Relaxed crystal structures

Ti24Al8C31 (P4/mmm), no spin, relaxed in r2SCAN:
{"group": "P4/mmm", "cell": {"a": 8.657, "c": 8.602}, "sites": [["Al", "2g", 0, 0, 0.2702], ["Al", "2h", 0.5, 0.5, 0.2536], ["Al", "4i", 0, 0.5, 0.2525], ["Ti", "4l", 0.2707, 0, 0], ["Ti", "4m", 0.2506, 0, 0.5], ["Ti", "4n", 0.2562, 0.5, 0], ["Ti", "4o", 0.2502, 0.5, 0.5], ["Ti", "8r", 0.2503, 0.2503, 0.2482], ["C", "1b", 0, 0, 0.5], ["C", "1c", 0.5, 0.5, 0], ["C", "1d", 0.5, 0.5, 0.5], ["C", "2e", 0, 0.5, 0.5], ["C", "2f", 0, 0.5, 0], ["C", "4j", 0.2505, 0.2505, 0], ["C", "4k", 0.25, 0.25, 0.5], ["C", "8s", 0.2458, 0, 0.245], ["C", "8t", 0.2492, 0.5, 0.25]]}

Ti24Al8C32N (Cm), no spin, relaxed in r2SCAN:
{"group": "Cm", "cell": {"a": 12.276, "b": 12.198, "c": 8.67, "beta": 90.66}, "sites": [["Ti", "2a", 0, 0, 0], ["Ti", "2a", 0.0057, 0, 0.502], ["Ti", "2a", 0.4855, 0, 0.5058], ["Ti", "2a", 0.4951, 0, 0.0054], ["Ti", "4b", 0.1158, 0.369, 0.7674], ["Ti", "4b", 0.1242, 0.3758, 0.2499], ["Ti", "4b", 0.1253, 0.1241, 0.7539], ["Ti", "4b", 0.1259, 0.1257, 0.252], ["Ti", "4b", 0.2496, 0.2486, 0.0023], ["Ti", "4b", 0.2513, 0.2489, 0.5039], ["Ti", "4b", 0.3711, 0.1241, 0.7569], ["Ti", "4b", 0.3739, 0.1244, 0.2514], ["Ti", "4b", 0.376, 0.3722, 0.7512], ["Ti", "4b", 0.3784, 0.3719, 0.2457], ["Al", "2a", 0.2472, 0, 0.0054], ["Al", "2a", 0.2486, 0, 0.5018], ["Al", "2a", 0.7483, 0, 0.0161], ["Al", "2a", 0.7888, 0, 0.4606], ["Al", "4b", 0.4952, 0.2542, 0.5031], ["Al", "4b", 0.4994, 0.2507, 0.0037], ["C", "2a", 0.002, 0, 0.2499], ["C", "2a", 0.2477, 0, 0.7528], ["C", "2a", 0.2493, 0, 0.2542], ["C", "2a", 0.4909, 0, 0.7619], ["C", "2a", 0.4974, 0, 0.2535], ["C", "2a", 0.6626, 0, 0.5877], ["C", "2a", 0.7507, 0, 0.2459], ["C", "2a", 0.9992, 0, 0.7516], ["C", "4b", 0.0014, 0.2522, 0.2549], ["C", "4b", 0.1235, 0.1256, 0.0029], ["C", "4b", 0.1252, 0.3764, 0.0038], ["C", "4b", 0.1255, 0.1284, 0.5032], ["C", "4b", 0.1358, 0.3951, 0.5135], ["C", "4b", 0.2481, 0.2491, 0.7548], ["C", "4b", 0.2499, 0.2504, 0.2528], ["C", "4b", 0.3723, 0.3766, 0.9973], ["C", "4b", 0.3737, 0.1259, 0.0046], ["C", "4b", 0.375, 0.1266, 0.5037], ["C", "4b", 0.3785, 0.3727, 0.5021], ["C", "4b", 0.498, 0.2507, 0.7515], ["N", "2a", 0.7347, 0, 0.7237]]}

Ti24Al8C31F (P4/mmm), no spin, relaxed in r2SCAN:
{"group": "P4/mmm", "cell": {"a": 8.643, "c": 8.625}, "sites": [["F", "1a", 0, 0, 0], ["Al", "2g", 0, 0, 0.2695], ["Al", "2h", 0.5, 0.5, 0.2535], ["Al", "4i", 0, 0.5, 0.2522], ["Ti", "4l", 0.2661, 0, 0], ["Ti", "4m", 0.2508, 0, 0.5], ["Ti", "4n", 0.2544, 0.5, 0], ["Ti", "4o", 0.2501, 0.5, 0.5], ["Ti", "8r", 0.25, 0.25, 0.2488], ["C", "1b", 0, 0, 0.5], ["C", "1c", 0.5, 0.5, 0], ["C", "1d", 0.5, 0.5, 0.5], ["C", "2e", 0, 0.5, 0.5], ["C", "2f", 0, 0.5, 0], ["C", "4j", 0.2509, 0.2509, 0], ["C", "4k", 0.25, 0.25, 0.5], ["C", "8s", 0.2462, 0, 0.2463], ["C", "8t", 0.2494, 0.5, 0.25]]}

Ti24Al8C32O (Cm), no spin, relaxed in r2SCAN:
{"group": "Cm", "cell": {"a": 12.287, "b": 12.193, "c": 8.64, "beta": 90.63}, "sites": [["Ti", "2a", 0, 0, 0], ["Ti", "2a", 0.0058, 0, 0.4996], ["Ti", "2a", 0.4857, 0, 0.5033], ["Ti", "2a", 0.4957, 0, 0.0046], ["Ti", "4b", 0.1161, 0.3695, 0.7651], ["Ti", "4b", 0.1225, 0.1294, 0.2511], ["Ti", "4b", 0.125, 0.1245, 0.752], ["Ti", "4b", 0.1253, 0.3769, 0.2482], ["Ti", "4b", 0.2494, 0.2488, 0.002], ["Ti", "4b", 0.2514, 0.2495, 0.5016], ["Ti", "4b", 0.3712, 0.1245, 0.7548], ["Ti", "4b", 0.3753, 0.373, 0.7504], ["Ti", "4b", 0.3774, 0.1277, 0.2499], ["Ti", "4b", 0.3775, 0.3729, 0.2443], ["Al", "2a", 0.2473, 0, 0.9928], ["Al", "2a", 0.2485, 0, 0.5069], ["Al", "2a", 0.7486, 0, 0.007], ["Al", "2a", 0.7885, 0, 0.4633], ["Al", "4b", 0.4957, 0.2529, 0.5029], ["Al", "4b", 0.4994, 0.2508, 0.0014], ["C", "2a", 0.0012, 0, 0.249], ["C", "2a", 0.2477, 0, 0.7509], ["C", "2a", 0.4902, 0, 0.7604], ["C", "2a", 0.4978, 0, 0.2524], ["C", "2a", 0.6621, 0, 0.5889], ["C", "2a", 0.7394, 0, 0.7236], ["C", "2a", 0.7509, 0, 0.2443], ["C", "2a", 0.9994, 0, 0.7506], ["C", "4b", 0.0012, 0.2522, 0.2538], ["C", "4b", 0.1244, 0.3756, 0.0031], ["C", "4b", 0.1254, 0.1239, 0.0044], ["C", "4b", 0.1266, 0.1267, 0.4993], ["C", "4b", 0.1332, 0.3939, 0.5114], ["C", "4b", 0.2479, 0.2492, 0.7535], ["C", "4b", 0.2496, 0.2512, 0.2516], ["C", "4b", 0.3719, 0.124, 0.0058], ["C", "4b", 0.3728, 0.1252, 0.4995], ["C", "4b", 0.3734, 0.3756, 0.9974], ["C", "4b", 0.3788, 0.3718, 0.5001], ["C", "4b", 0.4983, 0.2504, 0.7503], ["O", "2a", 0.2491, 0, 0.2582]]}
